Relaxed structures from a DFT study of the reaction O-H* + Ti(NMe2)4 → O-Ti(NMe2)3* + HNMe2 (first ligand exchange) on hydroxylated monoclinic ZrO2(-111), with 4.5 bridging OH per nm²

They can include metastable forms and reference structures, such as a clean host or a free molecule. Learned potentials proposed many of the starting structures, and made any amorphous part.

A slab (C8H36N4O78TiZr36), relaxed in r2SCAN+rVV10 with the first 45 atoms held:
163
Lattice="11.9703 0 0 -4.9808 11.1149 0 0 0 30" pbc="T T F"
H 0.136 2.003 6.001
H 6.455 5.707 6.001
H 0.808 9.414 6
H 7.439 2.711 6.131
H 1.79 6.416 6.131
H -3.862 10.115 6.135
O -0.314 2.757 6.399
O 6.005 6.461 6.4
O 0.357 10.167 6.4
O 7.946 3.331 6.665
O 2.297 7.037 6.664
O -3.355 10.739 6.665
O 10.665 0.424 7.316
O 5.014 4.129 7.315
O -0.636 7.834 7.316
O 4.149 0.677 7.63
O 8.146 0.699 7.563
Zr 9.684 2.355 7.648
O -1.501 4.382 7.631
O 2.496 4.404 7.561
Zr 4.033 6.059 7.648
O -3.155 8.109 7.562
O 4.819 8.087 7.63
Zr -1.617 9.764 7.648
Zr 3.741 2.632 8.046
Zr -1.91 6.337 8.046
Zr 4.411 10.042 8.046
Zr 6.226 0.108 8.101
Zr 0.575 3.813 8.1
Zr 6.894 7.518 8.101
O 1.751 2.014 8.175
O 8.07 5.719 8.178
O 2.42 9.424 8.178
Zr 0.501 0.4 8.405
Zr 6.821 4.106 8.405
Zr 1.17 7.811 8.405
O 5.89 2.14 8.743
O 0.24 5.845 8.743
O 6.559 9.55 8.743
O -0.659 2.231 9.026
O 5.661 5.936 9.027
O 0.01 9.641 9.027
O 8.57 3.07 9.241
O 2.919 6.775 9.241
O -2.731 10.48 9.241
O 3.787 2.992 9.998
O -1.846 6.722 9.988
O 4.465 10.427 9.977
O 6.673 0.206 10.312
O 1.04 3.888 10.333
O 7.35 7.593 10.303
O 0.25 0.323 10.542
O 6.56 4.017 10.543
O 0.91 7.721 10.546
Zr 5.554 2.03 10.847
Zr 6.232 9.439 10.838
Zr -0.089 5.738 10.855
O -1.396 4.174 11.024
O 4.92 7.875 11.034
O 4.242 0.459 11.058
Zr -0.278 2.334 11.174
Zr 6.038 6.035 11.162
Zr 0.396 9.749 11.168
Zr 8.621 3.564 11.254
Zr 2.971 7.254 11.25
Zr -2.685 10.947 11.293
O 9.736 1.746 11.398
O 4.079 5.419 11.4
O -1.548 9.137 11.445
Zr 8.426 0.176 11.563
Zr 2.775 3.849 11.607
Zr -2.877 7.572 11.57
O 2.466 9.289 11.844
O 1.778 1.84 11.933
O 8.11 5.585 11.873
O 7.299 2.005 12.116
O 1.653 5.691 12.12
O -4.007 9.397 12.072
O 5.232 10.38 12.4
O 4.549 2.89 12.456
O -1.102 6.603 12.453
O -0.242 2.784 13.211
O 6.08 6.446 13.177
O 0.477 10.239 13.195
O 8.987 3.667 13.392
O 3.345 7.368 13.384
O -2.371 11.017 13.53
O 8.109 0.052 13.66
O 2.425 3.733 13.715
O -3.183 7.462 13.67
Zr 7.837 5.486 14.012
Zr 2.225 9.185 13.994
Zr 1.501 1.742 14.073
O 0.925 7.591 14.226
Zr 7.788 2.092 14.319
O 6.594 3.883 14.307
Zr 2.096 5.785 14.316
Zr 5.24 10.663 14.35
Zr 4.593 3.259 14.398
Zr -1.062 7.021 14.396
Zr -3.595 9.406 14.39
O 0.269 0.139 14.517
O 6.343 8.829 14.507
Zr 4.962 7.252 14.745
O 9.815 1.534 14.807
Zr -1.354 3.564 14.787
O 4.173 5.212 14.785
Zr -0.56 10.969 14.825
O 5.863 1.496 14.885
O 0.177 5.225 14.876
O -1.496 9.015 14.945
O 3.322 1.721 15.122
O -2.321 5.494 15.099
O 3.97 9.196 15.158
O 6.752 6.368 15.747
O 1.199 9.942 15.677
O 0.381 2.635 15.79
O 8.683 3.2 16.037
O 2.964 6.835 16.026
H 7.314 7.062 16.134
H 0.881 3.337 16.22
H 8.251 3.997 16.368
H 2.492 7.6 16.373
O -3.747 9.031 16.405
H 1.678 10.385 16.406
H 5.655 4.187 16.717
H 7.347 9.192 16.766
H 4.198 3.131 16.903
H 2.004 0.185 17.136
H -0.119 8.984 17.344
N -0.877 10.957 17.299
H 4.202 11.064 17.271
C 5.034 3.614 17.423
H -1.879 9.103 17.476
H 8.428 1.513 17.58
H 2.938 1.599 17.612
C 2.86 0.517 17.733
H 3.169 9.05 17.835
C -0.934 9.557 17.781
C 8.551 0.506 17.978
N 5.801 2.625 18.134
H 4.587 4.356 18.1
N 2.295 10.937 18.145
Ti 5.594 0.761 18.331
H 7.575 3.737 18.452
H 1.595 9.002 18.644
C 2.527 9.562 18.564
H 2.643 0.288 18.783
H 9.103 0.559 18.928
H -0.875 9.519 18.878
C 6.794 3.211 19.015
H 3.038 9.524 19.536
H 7.285 2.438 19.613
H 6.329 3.927 19.706
N 5.019 0.628 20.155
H 4.113 2.526 20.166
H 0.822 9.829 20.552
C 4.317 1.694 20.84
C 0.278 10.632 21.049
H 3.355 1.338 21.238
H -0.665 10.212 21.429
H 4.897 2.075 21.694
H 0.869 10.945 21.922

A slab (C8H36N4O78TiZr36), relaxed in r2SCAN+rVV10 with the first 45 atoms held:
163
Lattice="11.9703 0 0 -4.9808 11.1149 0 0 0 30" pbc="T T F"
H 0.136 2.003 6.001
H 6.455 5.707 6.001
H 0.808 9.414 6
H 7.439 2.711 6.131
H 1.79 6.416 6.131
H -3.862 10.115 6.135
O -0.314 2.757 6.399
O 6.005 6.461 6.4
O 0.357 10.167 6.4
O 7.946 3.331 6.665
O 2.297 7.037 6.664
O -3.355 10.739 6.665
O 10.665 0.424 7.316
O 5.014 4.129 7.315
O -0.636 7.834 7.316
O 4.149 0.677 7.63
O 8.146 0.699 7.563
Zr 9.684 2.355 7.648
O -1.501 4.382 7.631
O 2.496 4.404 7.561
Zr 4.033 6.059 7.648
O -3.155 8.109 7.562
O 4.819 8.087 7.63
Zr -1.617 9.764 7.648
Zr 3.741 2.632 8.046
Zr -1.91 6.337 8.046
Zr 4.411 10.042 8.046
Zr 6.226 0.108 8.101
Zr 0.575 3.813 8.1
Zr 6.894 7.518 8.101
O 1.751 2.014 8.175
O 8.07 5.719 8.178
O 2.42 9.424 8.178
Zr 0.501 0.4 8.405
Zr 6.821 4.106 8.405
Zr 1.17 7.811 8.405
O 5.89 2.14 8.743
O 0.24 5.845 8.743
O 6.559 9.55 8.743
O -0.659 2.231 9.026
O 5.661 5.936 9.027
O 0.01 9.641 9.027
O 8.57 3.07 9.241
O 2.919 6.775 9.241
O -2.731 10.48 9.241
O 3.786 2.987 10
O -1.844 6.718 9.986
O 4.462 10.426 9.978
O 6.672 0.207 10.313
O 1.042 3.885 10.335
O 7.347 7.593 10.302
O 0.25 0.323 10.541
O 6.559 4.015 10.544
O 0.911 7.72 10.547
Zr 5.554 2.03 10.847
Zr 6.227 9.442 10.84
Zr -0.086 5.736 10.855
O -1.395 4.174 11.028
O 4.918 7.878 11.039
O 4.244 0.458 11.064
Zr -0.279 2.332 11.175
Zr 6.038 6.034 11.161
Zr 0.396 9.749 11.168
Zr 8.621 3.567 11.257
Zr 2.971 7.253 11.251
Zr -2.685 10.945 11.293
O 9.732 1.751 11.393
O 4.076 5.417 11.395
O -1.547 9.135 11.441
Zr 8.427 0.18 11.567
Zr 2.775 3.846 11.611
Zr -2.877 7.57 11.561
O 2.464 9.291 11.848
O 1.778 1.834 11.939
O 8.108 5.586 11.873
O 7.297 2.006 12.121
O 1.653 5.689 12.123
O -4.006 9.397 12.065
O -1.094 6.606 12.448
O 5.236 10.404 12.399
O 4.55 2.889 12.459
O -0.246 2.77 13.213
O 6.071 6.43 13.171
O 0.466 10.226 13.204
O 8.982 3.673 13.396
O 3.337 7.366 13.385
O -2.377 11 13.534
O 8.104 0.05 13.665
O 2.419 3.725 13.718
O -3.171 7.463 13.65
Zr 7.823 5.497 14.021
Zr 2.226 9.181 13.995
Zr 1.497 1.733 14.077
O 0.921 7.593 14.24
Zr 7.786 2.094 14.323
O 6.591 3.882 14.32
Zr 2.096 5.784 14.314
Zr 4.591 3.255 14.401
Zr -1.065 7.02 14.39
O 6.329 8.827 14.419
Zr -3.634 9.391 14.379
Zr 5.235 10.662 14.358
O 0.271 0.13 14.558
O 9.81 1.537 14.806
Zr -1.359 3.567 14.786
O 4.165 5.208 14.776
Zr 4.964 7.25 14.75
Zr -0.566 10.959 14.828
O 5.862 1.492 14.896
O 0.17 5.225 14.868
O -1.512 9.016 15.011
O 3.319 1.712 15.125
O -2.323 5.505 15.102
O 3.973 9.196 15.162
O 6.738 6.402 15.724
O 1.203 9.938 15.688
O 0.38 2.641 15.791
O 8.689 3.208 16.039
O 2.968 6.832 16.026
H 7.257 7.166 16.089
H 0.878 3.356 16.203
O -3.879 8.717 16.323
H 8.257 4.004 16.37
H 2.503 7.599 16.378
H 1.709 10.411 16.376
H 5.628 4.243 16.702
H -3.021 8.553 16.721
H 4.214 3.13 16.902
H 2.018 0.074 17.214
H 9.265 0.027 17.311
H -0.096 9.006 17.326
N -0.842 10.986 17.323
C 5.038 3.645 17.413
H 2.878 1.572 17.544
H 8.486 1.581 17.6
C 2.873 0.502 17.754
H 3.239 9.118 17.796
H -1.801 9.154 17.776
C -0.816 9.616 17.867
C 8.61 0.577 18.001
N 5.851 2.684 18.113
H 4.569 4.368 18.096
N 2.356 10.994 18.14
Ti 5.66 0.821 18.309
H 7.561 3.884 18.446
C 2.601 9.615 18.538
H 1.675 9.046 18.624
H 2.701 0.343 18.825
H -0.589 9.609 18.943
H 9.139 0.63 18.964
C 6.817 3.301 19.001
H 3.125 9.571 19.503
H 7.354 2.541 19.575
H 6.32 3.971 19.715
N 5.11 0.72 20.144
H 4.135 2.583 20.106
H 1.015 9.979 20.598
C 4.376 1.781 20.804
C 0.438 10.772 21.074
H 3.432 1.405 21.223
H -0.476 10.322 21.489
H 4.952 2.209 21.638
H 6.009 0.033 21.923

A slab (C8H36N4O78TiZr36), relaxed in r2SCAN+rVV10 with the first 45 atoms held:
163
Lattice="11.9703 0 0 -4.9808 11.1149 0 0 0 30" pbc="T T F"
H 0.136 2.003 6.001
H 6.455 5.707 6.001
H 0.808 9.414 6
H 7.439 2.711 6.131
H 1.79 6.416 6.131
H -3.862 10.115 6.135
O -0.314 2.757 6.399
O 6.005 6.461 6.4
O 0.357 10.167 6.4
O 7.946 3.331 6.665
O 2.297 7.037 6.664
O -3.355 10.739 6.665
O 10.665 0.424 7.316
O 5.014 4.129 7.315
O -0.636 7.834 7.316
O 4.149 0.677 7.63
O 8.146 0.699 7.563
Zr 9.684 2.355 7.648
O -1.501 4.382 7.631
O 2.496 4.404 7.561
Zr 4.033 6.059 7.648
O -3.155 8.109 7.562
O 4.819 8.087 7.63
Zr -1.617 9.764 7.648
Zr 3.741 2.632 8.046
Zr -1.91 6.337 8.046
Zr 4.411 10.042 8.046
Zr 6.226 0.108 8.101
Zr 0.575 3.813 8.1
Zr 6.894 7.518 8.101
O 1.751 2.014 8.175
O 8.07 5.719 8.178
O 2.42 9.424 8.178
Zr 0.501 0.4 8.405
Zr 6.821 4.106 8.405
Zr 1.17 7.811 8.405
O 5.89 2.14 8.743
O 0.24 5.845 8.743
O 6.559 9.55 8.743
O -0.659 2.231 9.026
O 5.661 5.936 9.027
O 0.01 9.641 9.027
O 8.57 3.07 9.241
O 2.919 6.775 9.241
O -2.731 10.48 9.241
O 3.794 2.983 9.997
O -1.857 6.718 9.984
O 4.451 10.4 9.989
O 6.676 0.19 10.33
O 1.027 3.872 10.314
O 7.342 7.595 10.298
O 0.248 0.319 10.541
O 6.567 4.012 10.539
O 0.915 7.729 10.541
Zr 6.224 9.438 10.844
Zr 5.555 2.029 10.86
Zr -0.097 5.74 10.858
O 4.254 0.468 11.098
O -1.393 4.175 11.068
Zr 6.058 6.022 11.12
O 4.923 7.871 11.095
Zr -0.277 2.323 11.173
Zr 0.4 9.741 11.18
Zr 8.627 3.553 11.252
Zr 2.963 7.227 11.268
Zr -2.688 10.958 11.291
O 9.719 1.734 11.373
O 4.092 5.42 11.392
O -1.557 9.16 11.417
Zr 8.426 0.158 11.593
Zr 2.769 3.855 11.583
Zr -2.866 7.585 11.569
O 1.785 1.853 11.927
O 8.127 5.582 11.868
O 2.473 9.246 11.898
O 7.301 1.994 12.128
O 1.64 5.679 12.064
O -4.004 9.403 12.071
O -1.073 6.712 12.434
O 5.242 10.41 12.412
O 4.577 2.945 12.462
O 6.097 6.399 13.136
O -0.275 2.667 13.207
O 0.466 10.151 13.222
O 8.969 3.655 13.399
O 3.252 7.269 13.476
O -2.396 11.038 13.525
O 8.085 0.005 13.701
O 2.461 3.752 13.676
O -3.175 7.46 13.67
Zr 7.862 5.466 14.026
Zr 2.189 9.114 14.038
Zr 1.46 1.748 14.086
Zr 7.775 2.084 14.319
Zr 4.572 3.315 14.407
O 6.576 3.902 14.36
Zr 1.991 5.676 14.395
Zr -1.099 7.003 14.411
O 6.357 8.831 14.392
Zr -3.588 9.417 14.389
Zr 5.22 10.636 14.37
O -0.012 5.146 14.46
O 0.929 7.545 14.518
O 0.269 0.12 14.61
Zr 5.072 7.232 14.619
O 5.83 1.512 14.785
O 9.799 1.494 14.798
Zr -1.368 3.545 14.789
Zr -0.593 11.016 14.808
O 4.133 5.318 15.017
O -1.514 9.078 14.97
O 3.311 1.772 15.079
O -2.364 5.501 15.153
O 3.975 9.079 15.151
O 6.78 6.421 15.698
O 0.411 2.75 15.754
O 1.217 10.004 15.767
O 8.667 3.149 16.038
H 0.936 3.494 16.134
H 7.355 7.138 16.053
H 1.875 10.569 16.217
H 8.231 3.918 16.422
O 1.812 5.107 16.369
O -3.804 8.801 16.358
H 2.677 5.03 16.784
H -0.249 6.485 16.831
H 7.346 9.061 16.788
H -1.369 7.924 16.89
H 2.167 0.519 17.147
N 4.254 0.136 17.2
H 5.612 1.763 17.217
H 3.903 2.215 17.33
C -0.689 7.283 17.459
H -2.383 9.967 17.543
C 4.651 1.479 17.647
H 4.386 9.912 17.67
C -2.091 11.007 17.69
H 3.169 8.651 17.814
H 8.762 1.113 17.904
N 0.354 8.066 18.073
Ti 0.617 9.945 18.084
H -1.3 6.763 18.212
C 3.502 9.598 18.243
N 2.458 10.606 18.171
H 1.709 6.51 18.505
C 7.97 0.776 18.587
H 7.202 1.548 18.59
H 4.709 1.527 18.742
H 2.81 0.146 18.754
C 1.131 7.288 19.018
H 3.827 9.425 19.281
H 8.404 0.723 19.597
H 1.817 7.928 19.579
H 0.473 6.793 19.747
H -1.344 8.599 19.864
N 0.026 10.198 19.906
H 6.21 0.744 20.387
C -0.981 9.371 20.542
C 5.445 0.108 20.827
H -1.846 9.973 20.86
H 4.61 0.752 21.146
H -0.583 8.885 21.445
H 0.885 10.777 21.741

A slab (C8H36N4O78TiZr36), relaxed in r2SCAN+rVV10 with the first 45 atoms held:
163
Lattice="11.9703 0 0 -4.9808 11.1149 0 0 0 30" pbc="T T F"
H 0.136 2.003 6.001
H 6.455 5.707 6.001
H 0.808 9.414 6
H 7.439 2.71 6.131
H 1.79 6.416 6.131
H -3.862 10.115 6.135
O -0.314 2.757 6.399
O 6.005 6.461 6.4
O 0.357 10.167 6.4
O 7.946 3.331 6.665
O 2.297 7.037 6.664
O -3.355 10.739 6.665
O 10.665 0.424 7.316
O 5.014 4.129 7.315
O -0.636 7.834 7.316
O 4.15 0.677 7.63
O 8.146 0.699 7.563
Zr 9.684 2.355 7.648
O -1.501 4.382 7.631
O 2.496 4.404 7.561
Zr 4.033 6.059 7.648
O -3.154 8.109 7.562
O 4.819 8.087 7.63
Zr -1.617 9.764 7.648
Zr 3.741 2.632 8.046
Zr -1.91 6.337 8.046
Zr 4.411 10.042 8.046
Zr 6.226 0.108 8.101
Zr 0.575 3.813 8.1
Zr 6.894 7.518 8.101
O 1.75 2.014 8.175
O 8.07 5.719 8.178
O 2.42 9.424 8.178
Zr 0.501 0.4 8.405
Zr 6.821 4.106 8.405
Zr 1.17 7.811 8.405
O 5.89 2.14 8.743
O 0.24 5.845 8.743
O 6.559 9.55 8.743
O -0.659 2.231 9.026
O 5.661 5.936 9.027
O 0.01 9.641 9.027
O 8.57 3.07 9.241
O 2.919 6.775 9.241
O -2.731 10.48 9.24
O 3.796 3.008 9.988
O -1.849 6.721 9.989
O 4.469 10.432 9.981
O 6.679 0.201 10.318
O 1.035 3.9 10.32
O 7.356 7.598 10.311
O 0.244 0.316 10.547
O 6.564 4.022 10.545
O 0.907 7.725 10.549
Zr 5.563 2.033 10.844
Zr 6.228 9.44 10.838
Zr -0.089 5.74 10.854
O 4.245 0.464 11.032
O -1.406 4.173 11.007
O 4.918 7.871 11.007
Zr -0.282 2.34 11.165
Zr 6.038 6.044 11.168
Zr 0.388 9.756 11.191
Zr 8.62 3.559 11.26
Zr 2.969 7.26 11.253
Zr -2.677 10.961 11.274
O 9.744 1.731 11.418
O 4.091 5.43 11.41
O -1.558 9.135 11.436
Zr 8.425 0.166 11.574
Zr 2.776 3.867 11.584
Zr -2.87 7.56 11.575
O 1.785 1.868 11.883
O 8.101 5.582 11.887
O 2.459 9.287 11.854
O 7.302 1.999 12.113
O 1.653 5.699 12.11
O -4.003 9.394 12.091
O 4.549 2.898 12.436
O 5.196 10.288 12.424
O -1.108 6.592 12.458
O -0.226 2.849 13.186
O 6.095 6.526 13.195
O 0.46 10.235 13.217
O 8.996 3.661 13.395
O 3.348 7.356 13.386
O -2.325 11.048 13.451
O 8.106 0.052 13.678
O 2.44 3.755 13.685
O -3.185 7.468 13.689
Zr 1.524 1.768 14.004
Zr 7.844 5.484 14.024
Zr 2.212 9.179 13.989
O 0.233 0.188 14.206
O 0.923 7.583 14.232
Zr 7.776 2.085 14.331
O 6.593 3.884 14.261
Zr 2.104 5.787 14.321
Zr -3.562 9.472 14.284
Zr 4.602 3.263 14.373
Zr -1.062 7.008 14.407
Zr 5.25 10.67 14.364
O 9.835 1.522 14.808
Zr -1.347 3.55 14.773
O 4.183 5.214 14.806
Zr 4.967 7.248 14.782
O 6.475 8.887 14.796
O 5.858 1.501 14.894
O 0.185 5.198 14.872
O -1.51 8.998 14.91
Zr -0.626 10.977 14.893
O 3.325 1.748 15.056
O -2.324 5.478 15.103
O 3.989 9.167 15.116
O 1.169 9.918 15.703
O 0.399 2.556 15.764
O 6.725 6.289 15.765
O 8.652 3.156 16.036
O 2.978 6.848 16.025
H 0.911 3.213 16.249
O -3.179 10.455 16.162
H 7.245 6.924 16.272
H 1.673 10.451 16.323
H -3.922 11.058 16.284
H 8.184 3.905 16.424
H 2.531 7.619 16.392
H -0.744 6.579 16.82
H -0.175 8.282 16.916
H 2.521 1.456 17.31
H 5.925 10.283 17.28
N 4.078 0.005 17.365
H -0.02 0.612 17.411
C -0.722 7.495 17.441
H 4.134 2.136 17.47
H 9.144 5.955 17.684
H 6.089 0.563 17.783
C 3.494 1.295 17.772
N -2.061 7.909 17.8
Ti -2.457 9.774 18.027
C 6.589 10.856 17.956
H 0.721 9.969 18.117
C 0.33 10.987 18.15
H -0.124 7.188 18.315
C -2.811 6.811 18.374
N -4.341 10.028 18.531
H 8.13 7.106 18.575
H 10.923 0.156 18.741
H 3.392 1.347 18.863
H 5.135 0.123 19.201
H -2.367 6.464 19.32
H 6.28 8.614 19.346
C 7.086 9.297 19.661
H -0.606 8.27 19.944
N -1.921 9.911 19.897
H 7.859 8.706 20.151
H 1.813 0.433 20.314
H 6.651 9.976 20.411
C -0.993 9.053 20.594
C -2.402 10.938 20.795
H -0.131 9.614 20.99
H 3.39 0.489 21.131
H -1.473 8.568 21.46
H -2.84 10.494 21.703

A slab (C6H29N3O78TiZr36), relaxed in r2SCAN+rVV10 with the first 45 atoms held:
153
Lattice="11.9703 0 0 -4.9808 11.1149 0 0 0 30" pbc="T T F"
H 0.136 2.003 6.001
H 6.455 5.707 6.001
H 0.808 9.414 6
H 7.439 2.711 6.131
H 1.79 6.416 6.131
H -3.862 10.115 6.135
O -0.314 2.757 6.399
O 6.005 6.461 6.4
O 0.357 10.167 6.4
O 7.946 3.331 6.665
O 2.297 7.037 6.664
O -3.355 10.739 6.665
O 10.665 0.424 7.316
O 5.014 4.129 7.315
O -0.636 7.834 7.316
O 4.149 0.677 7.63
O 8.146 0.699 7.563
Zr 9.684 2.355 7.648
O -1.501 4.382 7.631
O 2.496 4.404 7.561
Zr 4.033 6.059 7.648
O -3.155 8.109 7.562
O 4.819 8.087 7.63
Zr -1.617 9.764 7.648
Zr 3.741 2.632 8.046
Zr -1.91 6.337 8.046
Zr 4.411 10.042 8.046
Zr 6.226 0.108 8.101
Zr 0.575 3.813 8.1
Zr 6.894 7.518 8.101
O 1.751 2.014 8.175
O 8.07 5.719 8.178
O 2.42 9.424 8.178
Zr 0.501 0.4 8.405
Zr 6.821 4.106 8.405
Zr 1.17 7.811 8.405
O 5.89 2.14 8.743
O 0.24 5.845 8.743
O 6.559 9.55 8.743
O -0.659 2.231 9.026
O 5.661 5.936 9.027
O 0.01 9.641 9.027
O 8.57 3.07 9.241
O 2.919 6.775 9.241
O -2.731 10.48 9.241
O 3.794 3.008 9.978
O -1.864 6.696 9.993
O 4.471 10.427 9.995
O 6.69 0.185 10.317
O 1.021 3.902 10.307
O 7.356 7.596 10.339
O 0.243 0.316 10.546
O 6.57 4.02 10.543
O 0.913 7.727 10.544
Zr 5.566 2.024 10.84
Zr -0.094 5.734 10.839
Zr 6.213 9.456 10.886
O 4.251 0.469 11.033
O 4.918 7.873 11.026
O -1.407 4.166 11.07
Zr -0.272 2.337 11.17
Zr 6.04 6.037 11.163
Zr 0.394 9.749 11.161
Zr -2.679 10.961 11.247
Zr 8.619 3.532 11.283
Zr 2.97 7.264 11.254
O 9.751 1.73 11.438
O 4.083 5.443 11.387
O -1.571 9.131 11.392
Zr 8.46 0.144 11.608
Zr 2.776 3.877 11.563
Zr -2.879 7.567 11.592
O 1.792 1.879 11.856
O 8.102 5.54 11.924
O 2.463 9.291 11.89
O 7.299 1.981 12.095
O 1.639 5.697 12.103
O -3.995 9.412 12.126
O 4.559 2.966 12.403
O -1.097 6.612 12.438
O 5.233 10.305 12.486
O -0.215 2.79 13.204
O 6.077 6.481 13.198
O 0.42 10.15 13.176
O 3.313 7.329 13.376
O -2.32 11.075 13.385
O 8.929 3.596 13.536
O 8.155 0.068 13.726
O 2.443 3.753 13.666
O -3.233 7.451 13.688
Zr 1.534 1.769 13.995
Zr 2.169 9.181 14.011
Zr 7.814 5.461 14.05
O 0.257 0.186 14.323
Zr 2.142 5.794 14.314
O 0.943 7.588 14.335
Zr -3.548 9.494 14.313
Zr 7.651 2.009 14.353
Zr 4.556 3.247 14.356
Zr -1.057 6.984 14.369
O 5.678 1.424 14.494
O 6.585 3.847 14.509
Zr 5.267 10.68 14.549
Zr -1.243 3.642 14.809
O 4.174 5.224 14.781
Zr 4.959 7.235 14.776
O -1.48 8.913 14.772
Zr -0.696 10.955 14.763
O 0.2 5.209 14.857
O 6.51 8.898 14.869
O 3.982 9.113 15.021
O 9.825 1.658 15.074
O -2.329 5.476 15.074
O 3.291 1.788 15.15
O 0.522 2.605 15.721
O 1.101 10.097 15.739
O 6.699 6.322 15.773
O 3.017 6.83 16.041
O -2.585 10.55 16.019
H 1.611 10.825 16.134
H 1.071 3.208 16.231
H 7.196 7.009 16.23
H 1.985 0.219 16.399
O 7.621 1.539 16.399
H 2.553 7.585 16.422
H 8.052 4.224 16.872
N 5.205 10.835 16.947
H 0.03 0.796 17.008
Ti 9.241 1.55 17.083
N 10.042 3.481 17.109
H 7.192 10.167 17.253
H 3.519 9.658 17.418
C 8.92 4.347 17.521
H 9.21 5.402 17.488
H 5.062 8.797 17.506
C 6.558 11.034 17.473
C 4.566 9.761 17.701
H -0.324 4.677 17.829
H -0.09 2.931 18.023
C -0.833 3.728 18.054
H 8.608 4.096 18.543
H 11.534 0.046 18.563
H 6.761 1.352 18.62
H 4.621 9.954 18.779
N 8.83 1.447 18.978
H -1.215 3.797 19.078
C 7.462 1.317 19.452
H 10.772 1.562 19.796
H 7.319 0.368 19.991
C 9.734 1.434 20.106
H 7.211 2.125 20.155
H 9.665 0.491 20.67
H 9.498 2.243 20.815

A slab (C6H29N3O78TiZr36), relaxed in r2SCAN+rVV10 with the first 45 atoms held:
153
Lattice="11.9703 0 0 -4.9808 11.1149 0 0 0 30" pbc="T T F"
H 0.136 2.003 6.001
H 6.455 5.707 6.001
H 0.808 9.414 6
H 7.439 2.71 6.131
H 1.79 6.416 6.131
H -3.862 10.115 6.135
O -0.314 2.757 6.399
O 6.005 6.461 6.4
O 0.357 10.167 6.4
O 7.946 3.331 6.665
O 2.297 7.037 6.664
O -3.355 10.739 6.665
O 10.665 0.424 7.316
O 5.014 4.129 7.315
O -0.636 7.834 7.316
O 4.15 0.677 7.63
O 8.146 0.699 7.563
Zr 9.684 2.355 7.648
O -1.501 4.382 7.631
O 2.496 4.404 7.561
Zr 4.033 6.059 7.648
O -3.154 8.109 7.562
O 4.819 8.087 7.63
Zr -1.617 9.764 7.648
Zr 3.741 2.632 8.046
Zr -1.91 6.337 8.046
Zr 4.411 10.042 8.046
Zr 6.226 0.108 8.101
Zr 0.575 3.813 8.1
Zr 6.894 7.518 8.101
O 1.75 2.014 8.175
O 8.07 5.719 8.178
O 2.42 9.424 8.178
Zr 0.501 0.4 8.405
Zr 6.821 4.106 8.405
Zr 1.17 7.811 8.405
O 5.89 2.14 8.743
O 0.24 5.845 8.743
O 6.559 9.55 8.743
O -0.659 2.231 9.026
O 5.661 5.936 9.027
O 0.01 9.641 9.027
O 8.57 3.07 9.241
O 2.919 6.775 9.241
O -2.731 10.48 9.24
O 3.794 3.008 9.978
O -1.864 6.696 9.993
O 4.471 10.427 9.995
O 6.69 0.185 10.317
O 1.021 3.902 10.307
O 7.356 7.596 10.339
O 0.243 0.316 10.546
O 6.57 4.019 10.543
O 0.913 7.727 10.544
Zr 5.566 2.024 10.839
Zr -0.094 5.734 10.839
Zr 6.213 9.456 10.885
O 4.251 0.469 11.033
O 4.918 7.873 11.026
O -1.407 4.166 11.07
Zr -0.272 2.337 11.17
Zr 6.04 6.037 11.164
Zr 0.394 9.749 11.161
Zr -2.679 10.961 11.247
Zr 8.619 3.532 11.284
Zr 2.97 7.264 11.254
O 9.751 1.73 11.438
O 4.083 5.443 11.387
O -1.572 9.131 11.391
Zr 8.46 0.144 11.608
Zr 2.776 3.877 11.563
Zr -2.879 7.567 11.592
O 1.792 1.879 11.856
O 8.102 5.54 11.924
O 2.463 9.291 11.89
O 7.299 1.98 12.095
O 1.639 5.697 12.103
O -3.995 9.412 12.127
O 4.559 2.965 12.403
O -1.097 6.612 12.438
O 5.232 10.305 12.487
O -0.215 2.79 13.204
O 6.077 6.48 13.198
O 0.421 10.15 13.176
O 3.313 7.329 13.376
O -2.32 11.075 13.385
O 8.929 3.596 13.537
O 8.155 0.068 13.726
O 2.442 3.752 13.665
O -3.234 7.451 13.688
Zr 1.534 1.769 13.995
Zr 2.169 9.181 14.01
Zr 7.814 5.461 14.05
O 0.256 0.185 14.322
Zr 2.143 5.793 14.313
O 0.944 7.588 14.336
Zr -3.548 9.493 14.313
Zr 7.651 2.008 14.354
Zr 4.556 3.247 14.356
Zr -1.057 6.984 14.369
O 5.678 1.423 14.494
O 6.585 3.847 14.508
Zr 5.267 10.68 14.549
Zr -1.243 3.642 14.809
O 4.174 5.224 14.78
Zr 4.958 7.235 14.776
O -1.48 8.913 14.773
Zr -0.697 10.954 14.763
O 0.201 5.209 14.856
O 6.51 8.898 14.869
O 3.982 9.113 15.021
O 9.825 1.657 15.076
O -2.328 5.476 15.073
O 3.291 1.787 15.15
O 0.522 2.605 15.721
O 1.101 10.097 15.739
O 6.699 6.321 15.773
O 3.02 6.831 16.041
O -2.586 10.55 16.019
H 1.61 10.825 16.134
H 1.072 3.207 16.231
H 7.197 7.005 16.234
H 1.985 0.22 16.398
O 7.621 1.541 16.4
H 2.557 7.587 16.422
H 8.056 4.229 16.875
N 5.204 10.835 16.948
H 0.031 0.793 17.006
Ti 9.242 1.551 17.083
N 10.045 3.481 17.109
H 7.19 10.163 17.25
H 3.517 9.659 17.419
C 8.925 4.348 17.523
H 9.217 5.403 17.49
H 5.059 8.797 17.507
C 6.558 11.031 17.471
C 4.564 9.762 17.702
H -0.315 4.669 17.828
H -0.09 2.921 18.022
C -0.829 3.723 18.054
H 8.614 4.098 18.546
H 11.538 0.043 18.562
H 6.761 1.376 18.622
H 4.619 9.955 18.78
N 8.831 1.452 18.979
H -1.21 3.794 19.078
C 7.462 1.339 19.453
H 10.774 1.55 19.796
H 7.309 0.396 20
C 9.736 1.433 20.106
H 7.22 2.155 20.151
H 9.658 0.491 20.672
H 9.507 2.245 20.814
